Relaxed structures from a DFT study of an O vacancy near the interface of amorphous Al2O3 on amorphous InGa3Zn2O8

They can include metastable forms and reference structures, such as a clean host or a free molecule. Learned potentials proposed many of the starting structures, and made any amorphous part.

A periodic cell (Al52Ga30In10O157Zn20, charge +1, net moment 1 μB), relaxed in r2SCAN:
269
Lattice="11 0 0 0 11 0 0 0 25.3497" pbc="T T T"
Ga 8.347 3.889 0.202
O 7.812 9.39 0.233
O 0.258 9.899 0.26
In 2.509 3.912 0.422
Zn 7.436 0.332 0.74
Zn 3.577 0.693 0.688
O 5.591 7.182 0.741
Ga 9.548 9.118 0.901
Ga 5.526 5.236 1.024
Ga 3.437 7.338 1.03
O 5.751 3.21 1.227
O 8.901 5.45 1.184
O 3.662 5.467 1.179
In 10.942 6.195 1.238
O 1.495 7.724 1.206
O 9.017 2.819 1.567
Zn 10.96 2.878 1.642
O 0.357 0.99 1.708
O 2.958 2.303 1.697
O 3.289 10.132 1.781
Zn 1.441 9.697 1.86
O 8.941 10.558 2.154
O 6.246 0.414 2.306
O 9.822 7.822 2.299
O 0.736 4.485 2.35
Ga 6.021 2.185 2.691
Zn 8.243 6.463 2.736
O 3.91 7.807 2.838
O 5.961 5.533 2.883
Ga 10.273 0.424 3.09
Zn 8.751 3.79 3.168
O 7.211 8.014 3.199
Ga 2.811 2.053 3.484
Ga 5.581 7.3 3.484
Ga 3.86 9.885 3.496
In 7.28 10.032 3.542
O 0.363 9.871 3.557
O 4.613 2.651 3.936
O 7.317 2.651 3.909
O 0.87 6.736 3.922
Ga 10.656 8.121 3.924
Zn 4.74 4.689 4.067
Ga 1.179 4.82 4.111
O 2.952 0.406 4.223
O 10.025 1.868 4.249
O 8.75 5.314 4.274
Zn 2.714 7.144 4.369
O 5.407 9.685 4.492
O 1.709 2.948 4.627
O 3.017 5.228 4.783
O 2.923 8.927 5.043
Zn 1.55 10.352 5.031
O 8.613 10.76 5.012
Ga 8.286 1.62 5.116
O 5.096 7.123 5.325
O 10.048 8.182 5.623
Ga 5.341 2.525 5.668
O 5.837 4.299 5.835
O 6.541 1.183 5.921
Zn 10.829 2.793 5.858
O 0.447 4.717 5.868
Ga 4.53 8.798 6.028
In 7.906 4.968 6.156
O 8.787 2.863 6.479
Zn 10.803 6.506 6.519
In 2.37 4.021 6.597
Zn 4.837 5.863 6.792
In 9.187 9.702 6.779
O 1.03 10.59 6.815
O 3.933 2.373 6.919
O 4.416 10.461 7.061
O 1.439 7.33 7.221
Ga 6.219 10.908 7.191
Zn 2.431 0.862 7.271
O 7.149 9.342 7.27
O 9.265 5.824 7.428
O 1.157 2.427 7.484
O 6.494 5.985 7.828
Ga 1.023 9.011 7.757
O 4.379 8.04 7.877
O 3.374 5.228 8.014
O 9.392 0.325 8.211
O 10.29 8.812 8.408
In 8.34 2.156 8.461
O 6.299 1.196 8.593
Ga 4.614 1.998 8.672
Zn 2.711 7.049 8.663
In 6.397 7.941 8.769
Ga 4.005 9.793 8.839
O 3.347 0.758 9.146
Zn 9.35 5.011 9.124
O 2.217 9.35 9.135
Ga 0.738 2.578 9.294
Ga 6.188 4.878 9.29
O 7.686 3.931 9.423
O 10.021 3.13 9.478
O 4.905 3.504 9.6
O 5.608 9.693 9.767
O 1.821 3.926 9.942
Ga 9.716 7.939 9.896
Ga 9.871 0.049 10.009
Ga 3.518 4.679 9.984
O 7.951 7.498 10.022
O 4.988 6.087 10.121
O 0.571 0.999 10.42
O 10.228 6.239 10.401
Zn 6.503 0.291 10.477
O 8.334 1.057 10.517
Zn 2.134 10.868 10.543
O 2.174 6.867 10.61
O 10.052 9.484 11.013
In 0.85 5.278 11.275
O 3.278 9.698 11.505
In 9.06 2.736 11.606
Zn 8.091 6.426 11.706
O 3.562 4.822 11.935
Ga 2.299 8.205 11.932
O 5.427 0.974 11.953
Ga 4.668 6.354 11.971
O 10.978 3.426 12.093
O 8.239 4.578 12.168
O 6.292 6.977 12.401
Zn 4.694 10.252 12.613
Ga 0.723 1.477 12.679
O 9.962 1.017 12.787
Ga 10.018 9.196 12.881
O 3.634 7.491 13.025
O 8.646 7.925 12.996
O 0.722 8.274 13.012
O 1.588 10.972 13.242
Ga 6.096 1.994 13.289
O 0.651 5.593 13.316
O 7.913 2.237 13.623
O 5.893 3.796 13.56
Zn 3.961 4.092 13.642
Ga 6.913 8.174 13.656
O 6.32 9.965 13.713
Al 7.801 4.132 13.819
O 1.36 2.661 13.923
Al 0.158 4.008 13.897
Al 0.692 7.024 14.296
O 9.688 10.031 14.49
Ga 9.342 0.956 14.577
O 9.512 4.039 14.599
O 7.487 5.632 14.783
Al 3.75 7.499 14.866
Al 1.927 10.491 14.896
O 5.443 1.391 14.994
O 4.197 5.684 14.985
O 3.376 9.374 14.954
O 5.776 7.6 15.089
O 2.099 6.803 15.256
Al 6.38 10.892 15.252
O 3.285 3.409 15.425
O 10.342 7.257 15.372
Al 5.862 5.763 15.604
Al 1.511 2.461 15.723
O 0.861 4.254 15.736
Al 8.778 6.474 15.736
O 7.967 0.399 15.841
O 10.513 1.898 15.827
Al 2.547 5.114 15.804
O 2.304 0.893 15.919
O 8.238 8.207 16.017
Al 9.977 8.983 15.976
O 0.733 9.618 15.953
Al 4.785 2.698 16.1
Al 9.791 3.536 16.365
O 5.841 4.101 16.435
O 5.732 9.817 16.455
Al 4.048 9.427 16.622
Al 6.582 8.215 16.723
O 9.002 5.165 16.934
O 4.019 7.697 16.896
O 8.118 2.858 16.962
O 6.68 6.362 17.176
Al 7.995 1.19 17.448
Al 7.33 4.409 17.372
O 4.375 1.933 17.597
O 2.626 5.294 17.55
O 2.961 10.211 17.637
O 1.621 2.551 17.678
Al 1.219 9.638 17.679
Al 2.751 1.022 17.857
O 10.224 9.125 18.004
O 10.411 3.466 18.147
Al 2.905 6.983 18.089
O 1.452 7.975 18.186
O 6.579 0.603 18.306
Al 1.27 4.322 18.32
O 9.423 0.803 18.419
O 6.904 8.549 18.434
O 0.962 0.205 18.523
Al 10.996 1.79 18.478
O 0.197 5.727 18.55
Al 9.532 5.066 18.923
Al 7.308 6.84 18.919
Al 10.826 7.439 18.911
O 9.063 6.879 19.033
O 7.573 4.787 19.083
Al 5.193 1.568 19.18
Al 9.523 10.241 19.298
Al 6.437 10.064 19.379
O 3.461 0.958 19.628
O 4.789 9.355 19.643
O 3.525 6.795 19.714
O 1.967 4.228 20.028
O 6.022 2.917 20.11
O 6.025 6.45 20.083
O 0.556 1.899 20.191
O 8.034 10.087 20.201
Al 1.067 0.149 20.434
Al 6.205 4.708 20.527
O 5.768 0.471 20.603
O 9.848 4.709 20.647
O 0.252 7.512 20.633
Al 4.971 7.839 20.628
O 2.192 9.754 20.576
O 10.521 10.315 20.721
Al 3.866 10.502 20.654
Al 3.009 5.498 20.779
Al 1.373 3.026 21.218
O 4.43 4.609 21.377
Al 6.625 1.823 21.474
Al 0.101 5.842 21.504
Al 1.798 8.156 21.506
O 6.322 8.595 21.592
O 1.858 6.247 21.88
O 3.654 8.167 21.874
Al 7.679 9.579 21.874
O 8.309 2.346 21.966
O 7.248 4.882 22.03
Al 8.936 4.213 22.127
O 1.073 0.413 22.24
O 2.75 2.448 22.234
O 0.477 3.982 22.365
O 3.99 10.935 22.475
Al 10.698 10.179 22.557
Al 4.187 3.399 22.656
O 9.844 6.047 22.741
O 9.169 9.063 22.699
O 7.165 0.103 22.841
O 5.677 2.459 22.841
Al 2.546 0.821 23.025
O 0.89 8.829 23.018
O 5.059 6.382 23.439
Al 8.498 1.355 23.461
Al 6.632 5.761 23.457
Al 9.301 7.478 23.535
Al 4.258 7.897 23.484
Al 5.44 10.803 23.533
O 10.014 0.48 23.852
O 9.312 3.781 23.925
Al 0.081 3.977 24.047
O 7.636 7.114 24.049
O 5.427 9.137 24.142
O 4.076 3.477 24.422
O 2.153 0.538 24.686
O 2.94 8.012 24.654
Al 5.741 2.617 24.776
O 6.67 4.571 24.837
Al 1.111 8.384 24.77
O 5.184 0.858 24.935
O 7.561 1.925 24.871
O 0.576 2.6 25.041
O 0.942 5.172 25.004
O 10.317 7.705 24.98
Al 6.619 8.192 25.069
Al 0.433 0.754 25.193

A periodic cell (Al52Ga30In10O157Zn20, charge +1, net moment 1 μB), relaxed in r2SCAN:
269
Lattice="11 0 0 0 11 0 0 0 25.3497" pbc="T T T"
Ga 8.355 3.908 0.217
O 7.842 9.381 0.237
O 0.263 9.903 0.281
In 2.503 3.907 0.431
Zn 7.495 0.319 0.729
Zn 3.577 0.701 0.681
O 5.614 7.188 0.757
Ga 9.564 9.101 0.932
Ga 5.532 5.226 0.976
Ga 3.428 7.337 1
O 5.758 3.186 1.215
O 3.673 5.47 1.161
O 8.923 5.467 1.179
O 1.501 7.727 1.199
In 10.961 6.193 1.252
O 8.996 2.831 1.588
O 0.356 0.993 1.733
O 2.957 2.303 1.7
Zn 10.937 2.876 1.668
O 3.282 10.157 1.781
Zn 1.445 9.697 1.88
O 6.252 0.356 2.246
O 8.961 10.553 2.167
O 0.756 4.471 2.348
O 9.853 7.81 2.34
Ga 6.037 2.117 2.646
O 5.998 5.503 2.82
Zn 8.283 6.444 2.767
O 3.925 7.838 2.774
Ga 10.294 0.4 3.125
O 7.237 8.019 3.146
Zn 8.7 3.755 3.212
Ga 5.605 7.284 3.327
Ga 2.802 2.02 3.481
Ga 3.864 9.898 3.488
In 7.289 10.028 3.536
O 0.377 9.851 3.585
O 7.326 2.519 3.895
O 4.633 2.564 3.896
O 0.928 6.725 3.895
Zn 4.779 4.597 3.955
Ga 10.703 8.091 3.967
Ga 1.234 4.817 4.099
O 2.901 0.378 4.222
O 10.049 1.843 4.281
O 8.726 5.28 4.303
Zn 2.792 7.123 4.295
O 5.413 9.775 4.485
O 1.738 2.944 4.633
O 3.083 5.205 4.672
O 2.944 8.895 5.026
O 8.648 10.707 5.013
Zn 1.563 10.296 5.086
Ga 8.322 1.572 5.155
O 5.136 7.194 5.169
Ga 5.39 2.453 5.614
O 5.9 4.225 5.708
O 10.165 8.14 5.696
Zn 10.802 2.851 5.871
O 0.519 4.726 5.865
O 6.609 1.158 6.002
Ga 4.565 8.816 5.995
In 7.893 4.972 6.218
O 8.802 2.86 6.481
Zn 4.879 5.861 6.476
In 2.435 3.965 6.566
Zn 10.867 6.439 6.645
O 3.953 2.315 6.838
In 9.224 9.656 6.791
O 1.017 10.449 6.869
O 4.467 10.455 7.057
Ga 6.271 10.848 7.244
O 7.19 9.28 7.308
Zn 2.273 0.827 7.368
O 1.09 2.436 7.481
O 9.284 5.792 7.46
O 1.473 7.166 7.499
O 6.442 6.014 7.654
O 3.666 5.109 7.756
O 4.359 8.054 7.81
Ga 1.078 8.882 7.884
O 9.258 0.343 8.148
In 8.23 2.201 8.47
O 10.303 8.885 8.501
O 6.266 1.164 8.62
Ga 4.597 1.972 8.569
Zn 2.996 6.721 8.717
In 6.344 7.845 8.795
Ga 4 9.739 8.798
Ga 5.732 4.868 9.023
O 3.318 0.769 9.091
O 7.371 4.003 9.127
Zn 9.064 5.111 9.225
O 2.229 9.394 9.213
Ga 0.563 2.609 9.273
O 9.851 3.194 9.519
O 4.737 3.38 9.701
O 5.597 9.668 9.755
O 1.802 3.831 9.915
O 5.03 6.321 9.945
Ga 9.715 7.893 9.928
Ga 9.798 10.985 9.911
O 7.982 7.309 9.955
O 0.454 0.945 10.229
O 10.361 6.224 10.305
Zn 6.46 0.281 10.49
O 8.307 1.036 10.519
Zn 2.111 10.959 10.5
O 2.401 6.91 10.734
Ga 3.319 3.292 10.906
O 9.91 9.469 11.021
In 0.978 5.325 11.216
In 9.115 2.674 11.641
O 3.228 9.82 11.552
Ga 4.376 6.445 11.694
Zn 7.827 6.365 11.688
O 5.408 1.033 11.96
O 3.502 4.757 12.041
Ga 2.259 8.335 11.986
O 0.051 3.399 12.075
O 8.241 4.541 12.12
O 6.062 6.951 12.344
Zn 4.611 10.36 12.678
O 10.014 1.032 12.813
Ga 0.775 1.51 12.759
Ga 9.886 9.153 12.876
O 8.485 7.91 12.958
O 0.64 8.298 12.981
O 3.552 7.512 13.053
Ga 6.111 2.004 13.317
O 0.669 5.607 13.267
O 1.609 10.998 13.309
O 7.934 2.224 13.623
O 5.935 3.802 13.582
Ga 6.736 8.162 13.559
O 6.249 9.989 13.711
Al 7.817 4.143 13.799
Zn 4.057 4.203 13.766
Al 0.173 4.037 13.872
O 1.377 2.708 13.982
Al 0.684 7.034 14.256
O 9.65 10.024 14.477
Ga 9.347 0.96 14.59
O 9.525 4.053 14.569
O 7.481 5.648 14.764
Al 3.721 7.518 14.877
O 5.437 1.409 15.015
O 3.362 9.396 14.989
Al 1.921 10.518 14.958
O 4.183 5.722 15.058
O 5.766 7.621 15.097
O 2.064 6.82 15.264
O 10.322 7.276 15.31
Al 6.367 10.899 15.261
O 3.279 3.446 15.489
Al 5.869 5.79 15.62
Al 8.768 6.498 15.717
O 7.959 0.405 15.845
O 10.511 1.91 15.84
Al 1.511 2.496 15.768
O 0.83 4.285 15.769
Al 2.516 5.144 15.844
O 2.302 0.925 15.963
Al 9.965 8.99 15.967
O 0.703 9.649 15.981
Al 4.779 2.714 16.135
O 8.26 8.218 16.072
Al 9.812 3.567 16.356
O 5.845 4.116 16.442
O 5.726 9.829 16.47
Al 6.596 8.238 16.727
Al 4.043 9.436 16.656
O 8.129 2.872 16.949
O 9.003 5.186 16.916
O 4.002 7.709 16.915
O 6.682 6.382 17.177
Al 7.995 1.208 17.45
Al 7.343 4.418 17.366
O 4.368 1.944 17.625
O 2.607 5.318 17.585
O 1.611 2.576 17.71
Al 1.195 9.651 17.709
O 2.943 10.222 17.657
Al 2.739 1.035 17.884
O 10.227 9.138 18.04
Al 2.897 7.003 18.114
O 10.398 3.487 18.16
O 1.442 7.988 18.207
O 6.58 0.621 18.313
O 9.415 0.819 18.432
Al 1.256 4.341 18.351
O 6.893 8.562 18.446
O 0.954 0.228 18.543
Al 10.982 1.812 18.498
O 0.184 5.745 18.573
Al 9.524 5.079 18.94
Al 7.304 6.854 18.92
Al 10.814 7.456 18.934
O 7.576 4.793 19.078
O 9.054 6.89 19.053
Al 5.191 1.578 19.199
Al 9.517 10.258 19.315
Al 6.434 10.08 19.384
O 3.454 0.967 19.651
O 3.525 6.809 19.733
O 4.785 9.369 19.65
O 6.024 2.928 20.12
O 1.961 4.244 20.053
O 6.024 6.457 20.085
O 0.545 1.917 20.21
O 8.027 10.093 20.211
Al 1.059 0.166 20.449
Al 6.208 4.717 20.53
O 5.771 0.482 20.612
Al 4.97 7.848 20.629
O 2.179 9.761 20.585
O 9.847 4.718 20.662
O 0.246 7.522 20.656
O 10.512 10.336 20.74
Al 3.853 10.504 20.664
Al 3.009 5.511 20.798
Al 1.372 3.035 21.237
O 4.433 4.622 21.389
Al 6.631 1.832 21.48
Al 0.1 5.85 21.52
Al 1.794 8.166 21.52
O 6.316 8.596 21.606
O 1.858 6.26 21.899
O 3.655 8.18 21.88
Al 7.678 9.579 21.882
O 8.314 2.353 21.974
O 7.251 4.891 22.033
Al 8.939 4.219 22.14
O 2.753 2.459 22.248
O 1.073 0.426 22.251
O 0.473 3.989 22.382
O 3.986 10.936 22.481
Al 10.695 10.19 22.57
Al 4.191 3.41 22.667
O 9.169 9.068 22.708
O 7.167 0.106 22.844
O 5.683 2.471 22.846
O 9.847 6.052 22.76
Al 2.548 0.829 23.035
O 0.887 8.842 23.03
Al 8.503 1.357 23.464
Al 6.638 5.772 23.455
O 5.062 6.389 23.464
Al 9.307 7.487 23.55
Al 4.27 7.91 23.483
Al 5.442 10.803 23.531
O 10.015 0.483 23.866
O 9.309 3.785 23.938
Al 0.078 3.981 24.063
O 7.64 7.119 24.051
O 5.439 9.142 24.153
O 4.083 3.487 24.432
O 2.943 8.027 24.644
O 2.145 0.548 24.693
Al 5.745 2.603 24.773
O 6.68 4.578 24.837
Al 1.111 8.397 24.778
O 5.167 0.863 24.918
O 7.566 1.916 24.875
O 0.951 5.177 25.009
O 10.322 7.711 24.996
O 0.563 2.606 25.065
Al 6.634 8.198 25.078
Al 0.432 0.758 25.214

A periodic cell (Al52Ga30In10O157Zn20), relaxed in r2SCAN:
269
Lattice="11 0 0 0 11 0 0 0 25.3497" pbc="T T T"
Ga 8.36 3.943 0.237
O 7.859 9.377 0.233
O 0.272 9.893 0.291
In 2.505 3.903 0.46
Zn 3.574 0.666 0.696
O 5.567 7.215 0.726
Zn 7.583 0.329 0.756
Ga 5.53 5.256 0.979
Ga 3.434 7.358 1.031
Ga 9.576 9.081 0.95
O 5.769 3.2 1.213
O 3.671 5.476 1.174
O 8.932 5.486 1.206
O 1.506 7.722 1.212
In 10.984 6.179 1.302
O 8.996 2.845 1.589
O 2.973 2.283 1.698
Zn 10.941 2.846 1.731
O 0.359 0.963 1.755
O 3.304 10.098 1.765
Zn 1.447 9.703 1.916
O 6.287 0.354 2.223
O 8.986 10.539 2.166
O 0.788 4.446 2.386
O 9.879 7.805 2.362
Ga 6.07 2.111 2.626
O 5.99 5.541 2.819
Zn 8.301 6.465 2.819
O 3.903 7.824 2.835
O 7.218 8.032 3.12
Ga 10.321 0.341 3.178
Zn 8.713 3.774 3.224
Ga 5.595 7.306 3.399
Ga 2.846 2.003 3.484
Ga 3.841 9.847 3.507
O 0.432 9.835 3.641
In 7.284 10.034 3.555
O 4.673 2.546 3.875
O 7.355 2.507 3.882
Zn 4.765 4.576 3.901
O 0.947 6.692 3.929
Ga 10.742 8.087 3.997
O 2.878 0.341 4.166
Ga 1.293 4.782 4.151
O 10.108 1.844 4.265
O 8.743 5.283 4.325
Zn 2.778 7.139 4.425
O 5.404 9.777 4.488
O 1.803 2.921 4.646
O 3.13 5.205 4.717
O 8.716 10.701 4.958
Ga 8.384 1.566 5.131
O 2.93 8.934 5.124
O 5.118 7.252 5.226
Zn 1.617 10.439 5.249
Ga 5.499 2.473 5.577
O 5.961 4.258 5.612
O 10.063 8.039 5.663
Zn 10.851 2.779 5.925
O 0.584 4.644 5.919
O 6.679 1.136 5.963
Ga 4.559 8.858 6.083
In 7.885 4.969 6.259
Zn 4.87 5.804 6.396
O 8.855 2.842 6.453
In 2.477 3.797 6.647
Zn 10.825 6.36 6.578
O 4.114 2.399 6.804
In 9.335 9.678 6.775
O 0.609 10.349 6.814
O 4.58 10.429 7.151
Ga 6.365 10.843 7.23
O 1.486 7.107 7.311
O 7.261 9.268 7.307
O 9.284 5.765 7.472
O 1.078 2.336 7.581
O 6.383 6.045 7.613
O 3.748 5.071 7.775
Ga 0.991 8.758 7.799
O 4.348 8.069 7.957
O 9.172 0.322 8.171
Zn 1.56 0.442 8.365
In 8.24 2.226 8.433
Ga 4.589 1.926 8.508
O 10.266 8.792 8.521
O 6.301 1.162 8.589
Zn 2.934 6.696 8.571
In 6.375 7.839 8.735
O 7.285 4.003 8.897
Ga 5.603 4.816 8.938
O 2.129 9.598 8.93
Ga 3.962 9.809 8.921
O 3.47 0.728 9.281
Ga 0.475 2.766 9.328
Zn 8.98 5.193 9.263
O 9.754 3.307 9.527
O 4.659 3.326 9.695
Ga 9.781 0.02 9.928
O 1.778 3.942 9.854
O 7.974 7.234 9.921
O 5.647 9.635 9.911
O 0.403 0.992 10.046
Ga 9.683 7.889 9.995
O 5.414 6.141 10.222
O 10.414 6.257 10.28
Zn 6.547 0.376 10.412
O 8.334 1.109 10.539
O 2.584 6.863 10.479
Ga 3.21 3.296 10.899
O 9.77 9.493 11.041
In 1.081 5.494 11.182
Zn 3.406 0.896 11.348
Zn 7.218 6.25 11.447
O 3.426 9.952 11.458
In 9.139 2.737 11.634
Ga 4.105 6.6 11.563
O 5.406 0.986 11.866
O 0.067 3.471 11.983
O 8.064 4.581 12.034
O 3.403 4.8 12.026
Zn 5.254 9.535 11.968
O 5.817 7.537 12.247
Ga 2.239 9.123 12.545
Ga 0.956 1.466 12.558
O 10.16 1.069 12.776
Ga 9.809 9.104 12.875
O 8.52 7.783 13.026
O 0.576 8.332 12.992
O 3.309 7.636 13.055
Ga 6.089 1.938 13.256
O 0.713 5.6 13.252
O 1.664 10.793 13.36
O 7.934 2.2 13.533
O 5.893 3.741 13.561
Al 7.762 4.144 13.728
Zn 4.033 4.213 13.703
Ga 6.865 8.163 13.68
O 6.417 9.989 13.655
Al 0.169 4.003 13.76
O 1.319 2.616 13.938
Al 0.696 7.028 14.222
Ga 9.385 0.966 14.519
O 9.502 4.062 14.48
O 9.646 10.036 14.455
O 7.417 5.643 14.715
Al 3.672 7.519 14.859
O 5.438 1.396 14.979
O 4.155 5.733 15.002
O 5.743 7.611 15.096
O 3.301 9.35 15.067
Al 1.922 10.506 15.091
Al 6.376 10.883 15.196
O 2.031 6.819 15.305
O 10.332 7.282 15.294
O 3.254 3.445 15.444
Al 5.826 5.79 15.623
Al 8.772 6.479 15.609
Al 1.458 2.495 15.728
O 0.8 4.262 15.718
O 7.963 0.416 15.803
O 10.497 1.917 15.825
Al 2.482 5.128 15.817
Al 9.945 8.986 15.931
O 2.294 0.956 15.972
O 8.235 8.198 16.017
O 0.654 9.676 16.035
Al 4.764 2.705 16.084
Al 9.805 3.584 16.298
O 5.819 4.119 16.423
O 5.722 9.823 16.43
Al 6.58 8.226 16.717
Al 4.05 9.409 16.698
O 8.986 5.195 16.843
O 8.119 2.879 16.912
O 4.025 7.684 16.955
O 6.66 6.372 17.172
Al 7.337 4.425 17.329
Al 7.991 1.208 17.404
O 4.365 1.952 17.597
O 2.588 5.296 17.566
O 2.917 10.232 17.642
O 1.587 2.582 17.708
Al 1.167 9.644 17.757
Al 2.732 1.057 17.88
O 10.372 3.497 18.139
Al 2.883 6.977 18.111
O 10.218 9.127 18.083
O 1.438 7.977 18.216
O 6.581 0.619 18.294
O 9.401 0.823 18.418
Al 1.243 4.335 18.356
O 6.893 8.561 18.43
Al 10.962 1.823 18.492
O 0.938 0.237 18.558
O 0.173 5.741 18.572
Al 9.515 5.066 18.94
Al 7.295 6.843 18.902
Al 10.796 7.451 18.938
O 7.577 4.784 19.05
O 9.042 6.873 19.051
Al 5.198 1.583 19.172
Al 9.508 10.272 19.321
Al 6.431 10.081 19.373
O 3.457 0.978 19.632
O 4.775 9.368 19.632
O 3.512 6.797 19.734
O 6.026 2.926 20.113
O 1.945 4.247 20.061
O 6.016 6.449 20.071
O 0.524 1.932 20.212
O 8.017 10.097 20.209
Al 1.041 0.18 20.457
Al 6.203 4.713 20.525
O 5.762 0.482 20.594
Al 4.959 7.845 20.621
O 2.168 9.774 20.579
O 9.845 4.713 20.664
O 0.237 7.524 20.659
Al 3.849 10.515 20.651
Al 2.998 5.508 20.807
O 10.495 10.353 20.754
Al 1.354 3.04 21.25
O 4.424 4.613 21.382
Al 6.626 1.827 21.478
Al 0.089 5.856 21.527
Al 1.785 8.174 21.525
O 6.312 8.594 21.581
O 1.847 6.261 21.906
O 3.647 8.186 21.876
Al 7.669 9.578 21.878
O 8.309 2.356 21.981
O 7.247 4.894 22.028
Al 8.938 4.227 22.152
O 1.067 0.438 22.255
O 2.743 2.466 22.254
O 0.458 3.988 22.403
O 3.979 10.945 22.468
Al 10.687 10.197 22.584
Al 4.186 3.413 22.673
O 9.159 9.07 22.71
O 7.155 0.111 22.829
O 5.679 2.473 22.843
O 9.824 6.062 22.752
Al 2.543 0.833 23.042
O 0.882 8.848 23.035
O 5.054 6.389 23.425
Al 8.494 1.356 23.468
Al 6.633 5.781 23.451
Al 4.261 7.91 23.485
Al 5.431 10.816 23.529
Al 9.299 7.493 23.564
O 10.006 0.479 23.874
O 9.303 3.797 23.952
Al 0.075 3.964 24.092
O 7.627 7.131 24.053
O 5.438 9.15 24.133
O 4.082 3.5 24.436
O 2.939 8.024 24.649
O 2.14 0.543 24.696
Al 5.738 2.6 24.783
O 6.686 4.606 24.845
Al 1.111 8.393 24.792
O 5.135 0.875 24.904
O 7.557 1.905 24.877
O 0.945 5.163 25.034
O 10.326 7.701 25.002
O 0.552 2.591 25.093
Al 6.628 8.22 25.082
Al 0.434 0.748 25.243
